Relaxed structures from a DFT study of the aqueous cleavage of the In-N bond of In(OH)2(H2O)-NHIn(OH)2(H2O) (a cluster model of InN) by HCl; 3 further explicit waters, its parts already together

They can include metastable forms and fragments. Learned potentials proposed many of the starting structures.

The reactants' complex (1 Cl, 16 H, 2 In, 1 N and 9 O atoms, singlet), relaxed in B3LYP-D4 in a continuum of water:
29
pbc="F F F"
O -0.722 0.519 1.507
In 1.279 0.2 0.593
O 1.427 2.231 -0.04
O 2.932 0.105 1.834
N 0.714 -0.449 -1.4
In -1.141 0.484 -2.044
O -2.132 1.416 -0.449
O -1.912 0.426 -3.942
O -2.191 -1.525 -1.578
Cl -2.101 -2.322 1.423
O 2.413 -1.856 3.542
O 0.988 -2.01 1.226
O 0.114 2.389 -2.225
H -1.166 -0.349 1.665
H 1.184 2.849 0.666
H 3.264 0.999 2.01
H 1.452 -0.205 -2.067
H 0.629 -1.468 -1.428
H -3.025 1.053 -0.349
H -1.579 1.185 -4.444
H -2.186 -1.772 -0.614
H -3.123 -1.548 -1.849
H -0.432 3.189 -2.28
H 2.691 -1.029 3.056
H 1.896 -1.547 4.301
H 0.029 -2.237 1.303
H 1.381 -2.127 2.13
H -1.32 0.951 0.789
H 0.637 2.449 -1.335

The products' complex (1 Cl, 16 H, 2 In, 1 N and 9 O atoms, singlet), relaxed in B3LYP-D4 in a continuum of water:
29
pbc="F F F"
O 0.368 -0.652 1.959
In 1.783 -0.369 0.239
O 0.796 1.578 -0.129
O 3.303 -0.398 1.632
N 0.727 -2.104 -0.67
In -2.481 -0.078 -0.261
O -1.722 1.684 0.563
O -1.381 -0.577 -1.946
O -1.966 -1.516 1.146
Cl -4.844 0.11 -0.703
O -0.644 1.628 3.029
O 2.793 0.033 -1.587
O 0.617 1.094 -2.808
H -0.532 -1.026 1.679
H 0.719 1.648 -1.117
H 4.145 -0.236 1.18
H 0.336 -2.762 0.009
H 1.339 -2.629 -1.299
H -2.157 2.476 0.212
H -1.949 -0.97 -2.626
H -2.599 -1.519 1.881
H -0.058 -1.715 -1.228
H 1.449 0.608 -2.57
H -1.122 1.757 2.167
H -0.039 2.382 3.098
H 3.255 -0.763 -1.887
H -0.161 1.653 0.191
H 0.141 0.195 2.425
H -0.116 0.469 -2.576

An intermediate (1 Cl, 16 H, 2 In, 1 N and 9 O atoms, singlet), relaxed in B3LYP-D4 in a continuum of water:
29
pbc="F F F"
O -0.803 -1.419 -2.73
In 1.058 -0.543 -1.68
O 2.72 0.383 -0.368
O 2.066 -0.408 -3.462
N -0.278 0.948 -0.857
In -1.901 0.088 0.331
O -2.379 -1.696 -0.678
O -0.329 -1.225 1.421
O -2.224 0.826 2.256
Cl -3.819 1.403 -0.667
O -0.177 2.501 2.57
O 1.171 -2.257 -0.485
O 1.64 0.598 2.083
H -1.481 -1.616 -1.992
H 2.393 0.486 0.57
H 2.93 0.006 -3.314
H -0.679 1.508 -1.614
H 0.257 1.602 -0.278
H -3.313 -1.687 -0.938
H 0.351 -0.627 1.813
H -3.055 1.325 2.264
H 3.515 -0.172 -0.314
H -0.629 -2.262 -3.178
H -0.991 1.921 2.466
H -0.249 3.167 1.87
H 0.198 -1.744 0.735
H 0.743 -2.997 -0.943
H 2.221 0.515 2.854
H 1.044 1.377 2.266
